Relaxed surfaces of W3C2B2 (P63/mmc)

Miller indices refer to the conventional cell with roughly a = 2.9 Å, c = 19.1 Å. A slab's termination, or an adsorbate's site, needn't be the most stable one. Unless it was free, the lattice is the bulk crystal's, which may come from another functional.

A (10-10) slab (20 B, 20 C and 30 W atoms), relaxed in r2SCAN:
70
Lattice="2.9172 0 0 0 19.0602 0 0 0 25.6878" pbc="T T F"
W 1.459 4.765 7.448
W 1.459 1.974 7.508
W 1.459 7.556 7.508
B 1.459 9.822 7.592
C 1.459 12.855 7.589
C 1.459 15.736 7.589
B 1.459 18.768 7.592
B 0 0.341 8.07
B 0 9.189 8.07
W 0 11.501 8.174
W 0 14.295 8.188
W 0 17.089 8.174
C 0 3.382 8.262
C 0 6.148 8.262
W 0 1.949 9.913
W 0 4.765 9.938
W 0 7.581 9.913
B 0 9.852 9.895
C 0 12.875 9.892
C 0 15.715 9.892
B 0 18.738 9.895
B 1.459 0.306 10.72
B 1.459 9.224 10.72
W 1.459 11.45 10.726
W 1.459 14.295 10.723
W 1.459 17.14 10.726
C 1.459 3.344 10.773
C 1.459 6.187 10.773
W 1.459 1.925 12.436
W 1.459 7.605 12.436
B 1.459 9.835 12.421
C 1.459 12.869 12.403
C 1.459 15.721 12.403
B 1.459 18.755 12.421
W 1.459 4.765 12.455
W 0 14.295 13.233
B 0 0.305 13.267
C 0 3.339 13.284
C 0 6.191 13.284
B 0 9.225 13.267
W 0 11.455 13.252
W 0 17.136 13.252
C 0 12.874 14.915
C 0 15.717 14.915
W 0 1.92 14.962
W 0 4.765 14.965
W 0 7.61 14.962
B 0 9.836 14.968
B 0 18.754 14.968
B 1.459 0.322 15.793
C 1.459 3.345 15.796
C 1.459 6.185 15.796
B 1.459 9.208 15.793
W 1.459 11.48 15.775
W 1.459 14.295 15.75
W 1.459 17.111 15.775
C 1.459 12.912 17.426
C 1.459 15.679 17.426
W 1.459 1.971 17.513
W 1.459 4.765 17.5
W 1.459 7.559 17.513
B 1.459 9.871 17.618
B 1.459 18.719 17.618
B 0 0.292 18.096
C 0 3.325 18.099
C 0 6.206 18.099
B 0 9.238 18.096
W 0 11.504 18.18
W 0 14.295 18.24
W 0 17.086 18.18

A (10-11) slab (20 B, 20 C and 30 W atoms), relaxed in r2SCAN:
70
Lattice="2.9172 0 0 1.4586 19.2269 0 0 0 27.2179" pbc="T T F"
C 1.506 12.487 7.568
C 1.506 15.395 7.952
W 2.965 11.135 8.086
B 1.506 18.436 8.321
W 2.965 13.9 8.361
W 2.965 1.484 8.548
B 1.506 9.174 8.495
W 2.965 16.684 8.705
W 2.965 4.277 8.818
B 2.965 19.003 8.867
W 2.965 7.135 9.178
C 1.507 2.803 9.46
B 2.965 9.351 9.535
C 1.507 5.594 9.748
C 2.965 12.282 9.881
C 2.965 15.105 10.235
B 1.506 8.567 10.266
W 1.506 10.798 10.565
B 2.965 18.118 10.611
W 1.506 1.159 10.919
W 1.506 13.609 10.887
W 1.506 16.43 11.244
W 1.506 3.967 11.282
B 1.506 18.641 11.512
W 1.506 6.761 11.641
C 2.965 2.437 11.942
B 1.506 8.984 11.997
C 2.965 5.257 12.297
C 1.506 11.989 12.384
B 2.965 8.258 12.716
C 1.506 14.808 12.739
W 2.965 10.472 13.035
B 1.506 17.816 13.129
W 2.965 0.803 13.418
W 2.965 13.29 13.389
W 2.965 3.617 13.789
W 2.965 16.104 13.761
B 2.965 18.318 14.049
W 2.965 6.435 14.143
C 1.507 2.099 14.439
B 2.965 8.649 14.462
C 1.507 4.918 14.794
C 2.965 11.649 14.881
B 1.506 7.922 15.181
C 2.965 14.47 15.236
W 1.507 10.146 15.537
B 2.965 17.493 15.667
W 1.507 0.477 15.934
W 1.506 12.94 15.896
W 1.506 3.298 16.291
W 1.506 15.748 16.259
W 1.506 6.109 16.613
B 1.506 18.016 16.568
C 2.965 1.802 16.944
B 1.506 8.34 16.912
C 2.965 4.625 17.298
C 1.506 11.313 17.431
B 2.965 7.556 17.643
C 1.506 14.104 17.719
W 2.965 9.772 18.001
B 1.507 17.131 18.311
W 2.965 12.629 18.36
W 0.048 0.223 18.473
W 2.965 15.423 18.631
B 1.507 7.733 18.683
W 2.965 3.007 18.817
B 2.965 17.698 18.858
W 2.965 5.772 19.092
C 1.506 1.512 19.227
C 1.507 4.42 19.611

A (20-21) slab (36 B, 36 C and 54 W atoms), relaxed in r2SCAN with the first 50 atoms held:
126
Lattice="2.9172 0 0 1.4586 38.204 0 0 0 26.6828" pbc="T T F"
B 1.459 19.044 11.16
C 2.917 31.644 11.151
C 2.917 34.475 11.339
C 1.459 22.079 11.361
C 1.459 24.91 11.549
B 2.917 37.511 11.54
W 1.459 1.533 11.688
B 1.459 27.946 11.75
W 1.459 4.365 11.875
W 1.459 30.172 11.898
W 1.459 7.196 12.063
W 1.459 33.004 12.085
B 1.459 9.423 12.211
W 1.459 35.835 12.273
C 1.459 12.459 12.412
B 1.459 38.062 12.421
C 2.917 2.894 12.622
C 1.459 15.29 12.599
C 2.917 5.725 12.809
B 1.459 18.325 12.801
W 1.459 20.552 12.948
B 2.917 8.76 13.011
W 1.459 23.383 13.136
W 2.917 10.987 13.158
W 2.917 13.818 13.346
W 1.459 26.215 13.323
W 2.917 16.65 13.534
B 1.459 28.441 13.471
B 2.917 18.877 13.681
C 1.459 31.477 13.672
C 2.917 21.912 13.882
C 1.459 34.308 13.86
C 2.917 24.743 14.07
B 1.459 37.344 14.061
W 2.917 1.366 14.209
B 2.917 27.779 14.271
W 2.917 4.198 14.396
W 2.917 30.005 14.419
W 2.917 7.029 14.584
W 2.917 32.837 14.606
B 2.917 9.256 14.731
W 2.917 35.668 14.794
C 2.917 12.291 14.933
B 2.917 37.895 14.942
C 1.459 2.727 15.143
C 2.917 15.122 15.12
C 1.459 5.558 15.33
B 2.917 18.158 15.321
B 1.459 8.593 15.532
W 2.917 20.385 15.469
C 1.459 12.633 7.619
C 1.459 15.579 7.797
B 1.458 18.628 7.979
W 1.458 20.901 8.034
W 1.459 23.705 8.146
W 2.916 11.367 8.206
W 2.917 14.127 8.303
W 1.459 26.502 8.402
W 2.918 16.913 8.465
B 2.917 19.231 8.498
B 1.459 28.752 8.652
C 2.917 22.267 8.869
C 1.457 31.776 8.861
C 2.917 25.041 9.048
B 2.918 28.087 9.088
C 1.459 34.655 9.058
B 1.459 37.696 9.185
W 2.917 1.711 9.288
W 2.917 4.54 9.405
W 2.917 30.387 9.355
W 2.917 7.373 9.609
B 2.917 9.569 9.645
W 2.917 33.176 9.558
W 2.917 35.971 9.723
B 1.458 0.063 9.784
C 2.917 12.589 9.909
C 1.459 3.092 10.116
C 2.917 15.434 10.09
C 1.458 5.889 10.291
B 2.918 18.462 10.283
W 2.917 20.733 10.433
B 1.459 8.91 10.454
W 2.917 23.547 10.626
W 1.459 11.125 10.669
W 1.459 13.976 10.829
W 2.917 26.362 10.804
W 1.459 16.816 11.012
B 2.917 28.63 10.959
W 1.459 10.843 15.678
W 2.917 23.222 15.653
W 2.917 26.063 15.823
W 1.459 13.657 15.856
W 1.459 16.469 16.049
B 2.917 28.301 15.973
B 1.458 18.737 16.199
C 2.917 31.317 16.223
C 1.459 21.758 16.394
C 2.917 34.118 16.36
C 1.459 24.593 16.565
B 2.917 37.143 16.702
W 1.459 1.235 16.758
B 1.458 27.617 16.788
W 1.459 4.028 16.924
W 1.458 29.849 16.916
W 1.459 6.818 17.127
W 1.458 32.683 17.077
W 1.459 35.497 17.195
B 1.459 37.717 17.295
C 2.917 2.55 17.424
B 1.459 9.12 17.393
C 1.459 12.162 17.434
C 2.918 5.429 17.622
C 1.46 14.935 17.613
B 2.917 8.454 17.832
B 1.459 17.968 17.978
W 1.458 20.291 18.022
W 2.917 10.703 18.086
W 1.459 23.086 18.189
W 2.918 13.497 18.336
W 1.459 25.868 18.327
W 2.918 16.299 18.448
B 2.918 18.574 18.492
B 1.46 28.162 18.476
C 2.917 21.611 18.695
B 2.918 27.699 18.8
C 2.918 24.51 18.879

A (10-12) slab (20 B, 20 C and 30 W atoms), relaxed in r2SCAN:
70
Lattice="2.9172 0 0 0 19.7186 0 0 0 27.7643" pbc="T T F"
W 1.459 4.215 7.545
C 0 2.782 7.956
W 1.459 6.991 8.251
C 0 5.448 8.594
B 0 18.427 8.678
B 1.459 9.208 8.849
W 1.459 16.783 9.007
W 0 1.032 9.104
B 0 8.475 9.155
B 1.459 18.958 9.38
C 1.459 12.174 9.658
W 0 3.715 9.892
W 0 10.697 9.851
C 1.459 15.053 10.177
C 1.459 2.106 10.319
W 0 6.447 10.561
W 0 13.421 10.559
C 1.459 4.886 11.049
B 1.459 17.914 10.955
B 0 8.664 11.103
W 0 16.131 11.373
W 1.459 0.355 11.555
B 1.459 7.841 11.747
C 0 11.597 11.852
B 0 18.296 11.924
W 1.459 3.083 12.318
W 1.459 9.995 12.303
C 0 14.331 12.581
C 0 1.5 12.743
W 1.459 5.836 13.012
W 1.459 12.749 13.019
B 0 17.268 13.4
C 0 4.248 13.48
B 1.459 7.999 13.548
W 1.459 15.486 13.784
W 0 19.419 13.98
B 0 7.188 14.216
C 1.459 10.939 14.284
B 1.459 17.637 14.365
W 0 2.438 14.746
W 0 9.351 14.752
C 1.459 13.687 15.021
C 1.459 0.856 15.183
W 0 12.104 15.446
W 0 5.192 15.461
B 1.459 16.609 15.84
C 1.459 3.589 15.912
B 0 7.346 16.018
W 0 14.832 16.209
W 1.459 18.774 16.391
B 1.459 6.523 16.662
C 0 10.301 16.715
B 0 16.992 16.809
W 1.459 1.766 17.205
W 1.459 8.74 17.203
C 0 13.081 17.445
C 0 0.134 17.588
W 1.459 4.49 17.914
W 1.459 11.472 17.872
C 0 3.013 18.107
B 0 15.947 18.384
B 1.459 6.712 18.61
W 1.459 14.155 18.66
W 0 18.123 18.757
B 0 5.979 18.915
B 1.459 16.478 19.086
C 1.459 9.739 19.17
W 0 8.196 19.514
C 1.459 12.405 19.808
W 0 10.972 20.219

A (20-23) slab (36 B, 36 C and 54 W atoms), relaxed in r2SCAN with the first 54 atoms held:
126
Lattice="2.9172 0 0 1.4586 38.8665 0 0 0 27.336" pbc="T T F"
B 2.917 37.419 11.337
C 2.917 11.972 11.43
B 1.459 8.228 11.544
C 2.917 21.648 11.636
W 1.459 25.987 11.64
W 1.459 0.741 11.772
W 1.459 35.662 11.847
W 1.459 10.416 11.979
C 2.917 14.755 11.983
B 1.459 28.176 12.075
C 2.917 24.431 12.189
W 1.459 3.524 12.326
B 1.459 37.851 12.282
W 1.459 13.2 12.532
B 2.917 17.739 12.576
C 1.459 31.159 12.669
B 2.917 27.415 12.783
C 2.917 1.968 12.875
W 1.459 6.307 12.879
W 2.917 19.928 13.011
W 1.459 15.983 13.086
W 2.917 29.603 13.218
C 1.459 33.942 13.222
B 1.459 8.496 13.314
C 2.917 4.751 13.428
B 1.459 18.172 13.521
W 2.917 22.711 13.565
W 2.917 32.387 13.771
B 1.459 36.926 13.815
C 1.459 11.48 13.908
B 2.917 7.735 14.022
C 1.459 21.155 14.114
W 2.917 25.494 14.118
W 2.917 0.248 14.25
W 2.917 35.17 14.325
W 2.917 9.924 14.457
C 1.459 14.263 14.461
B 2.917 27.683 14.553
C 1.459 23.938 14.667
W 2.917 3.031 14.804
B 2.917 37.359 14.76
W 2.917 12.707 15.01
B 1.459 17.246 15.054
C 2.917 30.667 15.147
B 1.459 26.922 15.261
C 1.459 1.476 15.353
W 2.917 5.814 15.357
W 1.459 19.435 15.489
W 2.917 15.49 15.564
W 1.459 29.111 15.696
C 2.917 33.449 15.7
B 2.917 8.003 15.792
C 1.459 4.259 15.906
B 2.917 17.679 15.999
W 1.459 4.356 7.519
C 2.918 2.947 8.017
W 1.459 7.175 8.066
C 2.918 5.654 8.492
B 1.459 9.407 8.554
W 2.917 23.574 8.744
B 2.917 8.697 8.909
B 1.458 37.779 9.021
C 1.458 12.385 9.168
C 1.459 22.164 9.242
W 2.917 1.263 9.277
W 2.918 26.402 9.294
W 2.917 10.942 9.475
W 2.917 36.161 9.458
C 1.458 15.214 9.727
C 1.459 24.877 9.716
B 2.917 38.356 9.688
B 2.917 28.616 9.764
W 2.917 3.998 9.885
W 2.917 13.681 10.041
B 1.459 27.903 10.163
B 1.458 18.184 10.34
C 1.459 2.41 10.415
W 2.917 6.772 10.407
C 2.917 31.607 10.446
W 1.458 20.488 10.518
W 2.917 16.425 10.57
W 1.458 30.144 10.727
C 2.917 34.504 10.744
B 2.917 9.009 10.849
B 2.917 18.738 10.924
C 1.459 5.243 10.97
W 1.459 23.216 11.11
W 1.459 32.903 11.26
W 1.458 22.192 16.073
W 1.458 31.896 16.239
B 2.917 36.429 16.3
C 2.917 10.986 16.367
B 1.459 7.217 16.489
C 2.917 20.594 16.586
W 1.459 24.944 16.607
W 2.917 38.626 16.688
W 1.458 34.663 16.793
W 1.459 9.455 16.93
C 2.917 13.819 16.922
C 2.917 23.482 16.894
B 1.459 27.188 17.17
B 1.459 36.893 17.229
W 1.458 2.514 17.31
W 1.458 12.229 17.452
B 2.917 26.47 17.545
B 2.918 16.74 17.647
C 1.458 30.209 17.611
C 2.917 0.923 17.827
W 1.459 5.269 17.854
W 2.918 18.934 17.874
C 2.917 3.811 18.131
W 1.459 14.966 18.059
W 2.917 28.672 18.063
C 1.458 32.956 18.148
B 1.459 17.317 18.316
B 1.459 7.519 18.429
W 2.917 31.427 18.677
B 2.917 6.806 18.78
C 1.458 10.571 18.849
B 1.459 35.939 18.912
W 1.459 38.125 19.088
W 2.917 34.191 19.168
W 2.917 9.046 19.263
C 1.458 13.281 19.319
B 2.917 36.514 19.556
W 2.917 11.871 19.818

A (21-30) slab (44 B, 44 C and 66 W atoms), relaxed in r2SCAN:
154
Lattice="7.7183 0 0 0 19.0602 0 0 0 24.6072" pbc="T T F"
W 1.69 1.939 7.504
W 1.673 4.765 7.496
W 1.69 7.591 7.504
B 1.714 9.839 7.475
B 1.714 18.751 7.475
C 1.772 12.863 7.593
C 1.772 15.727 7.593
W 3.184 14.295 7.75
B 3.194 0.328 7.808
C 3.098 3.358 7.84
C 3.098 6.172 7.84
B 3.194 9.203 7.808
W 3.212 11.446 7.788
W 3.212 17.144 7.788
W 6.67 4.765 8.415
B 0.507 0.306 8.525
W 6.669 1.913 8.467
W 6.669 7.617 8.467
B 0.507 9.225 8.525
B 6.644 9.822 8.498
C 6.692 12.863 8.535
C 6.692 15.728 8.535
B 6.644 18.768 8.498
W 0.525 11.486 8.617
W 0.528 14.295 8.647
W 0.525 17.104 8.617
C 0.537 3.351 8.69
C 0.537 6.179 8.69
W 3.855 1.958 9.244
W 3.855 7.572 9.244
W 3.849 4.765 9.267
B 3.897 9.831 9.258
C 3.871 12.882 9.258
C 3.871 15.708 9.258
B 3.897 18.759 9.258
B 5.493 0.33 9.594
C 5.521 3.359 9.583
C 5.521 6.171 9.583
B 5.493 9.2 9.594
W 5.529 11.47 9.561
W 5.529 14.295 9.59
W 5.529 17.121 9.561
W 1.11 1.935 10.245
W 1.11 7.595 10.245
B 1.101 9.851 10.231
C 1.102 12.872 10.238
C 1.102 15.718 10.238
B 1.101 18.739 10.231
W 1.11 4.765 10.272
B 2.757 0.311 10.538
B 2.757 9.219 10.538
W 2.755 11.452 10.539
W 2.758 14.295 10.548
W 2.755 17.138 10.539
C 2.77 3.348 10.574
C 2.77 6.183 10.574
W 6.071 1.934 11.205
W 6.073 4.765 11.2
W 6.071 7.597 11.205
B 6.066 9.84 11.195
C 6.054 12.875 11.19
C 6.054 15.715 11.19
B 6.066 18.75 11.195
B 0 0.307 11.504
C 0.007 3.338 11.531
C 0.007 6.192 11.531
B 0 9.223 11.504
W 0.002 11.45 11.495
W 7.712 14.295 11.496
W 0.002 17.14 11.495
W 3.311 1.926 12.15
W 3.311 7.604 12.15
B 3.31 9.835 12.139
C 3.299 12.875 12.136
C 3.299 15.716 12.136
B 3.31 18.755 12.139
W 3.324 4.765 12.159
W 4.946 14.295 12.449
B 4.96 0.305 12.469
C 4.971 3.345 12.471
C 4.971 6.186 12.471
B 4.96 9.225 12.469
W 4.959 11.456 12.457
W 4.959 17.134 12.457
W 0.549 1.92 13.112
W 0.558 4.765 13.111
W 0.549 7.61 13.112
B 0.552 9.837 13.103
C 0.545 12.869 13.076
C 0.545 15.722 13.076
B 0.552 18.753 13.103
B 2.204 0.31 13.413
C 2.216 3.345 13.417
C 2.216 6.185 13.417
B 2.204 9.22 13.413
W 2.199 11.464 13.402
W 2.197 14.295 13.407
W 2.199 17.127 13.402
C 5.5 12.878 14.033
C 5.5 15.713 14.033
W 5.515 1.922 14.068
W 5.512 4.765 14.059
W 5.515 7.608 14.068
B 5.513 9.841 14.069
B 5.513 18.749 14.069
W 7.159 14.295 14.336
B 7.169 0.321 14.377
C 7.168 3.342 14.369
C 7.168 6.188 14.369
B 7.169 9.209 14.377
W 7.16 11.465 14.363
W 7.16 17.125 14.363
W 2.74 1.94 15.047
W 2.741 4.765 15.017
W 2.74 7.59 15.047
B 2.776 9.86 15.013
C 2.749 12.889 15.024
C 2.749 15.702 15.024
B 2.776 18.73 15.013
B 4.372 0.301 15.349
C 4.398 3.352 15.349
C 4.398 6.178 15.349
B 4.372 9.229 15.349
W 4.421 14.295 15.34
W 4.414 11.488 15.364
W 4.414 17.102 15.364
C 0.014 12.881 15.917
C 0.014 15.709 15.917
W 0.026 1.956 15.99
W 0.024 4.765 15.96
W 0.026 7.574 15.99
B 1.626 0.292 16.11
C 1.578 3.333 16.072
C 1.578 6.197 16.072
B 1.626 9.238 16.11
B 0.044 9.836 16.082
W 1.6 11.443 16.14
W 1.6 17.147 16.14
B 0.044 18.755 16.082
W 1.6 14.295 16.193
W 5.058 1.916 16.819
W 5.058 7.614 16.819
B 5.076 9.858 16.799
C 5.172 12.888 16.768
C 5.172 15.702 16.768
B 5.076 18.733 16.799
W 5.086 4.765 16.857
C 6.497 3.333 17.014
C 6.497 6.197 17.014
B 6.555 0.309 17.132
B 6.555 9.221 17.132
W 6.579 11.47 17.103
W 6.597 14.295 17.111
W 6.579 17.121 17.103
